Relaxed crystal structures

Hf2NbC3 (P-3m1), relaxed in r2SCAN:
{"group": "P-3m1", "cell": {"a": 3.243, "c": 15.88}, "sites": [["Nb", "2d", "1/3", "2/3", 0.0792], ["Hf", "2c", 0, 0, 0.2464], ["Hf", "2d", "1/3", "2/3", 0.5844], ["C", "1a", 0, 0, 0], ["C", "2d", "1/3", "2/3", 0.8398], ["C", "2d", "1/3", "2/3", 0.3297], ["C", "1b", 0, 0, 0.5]]}
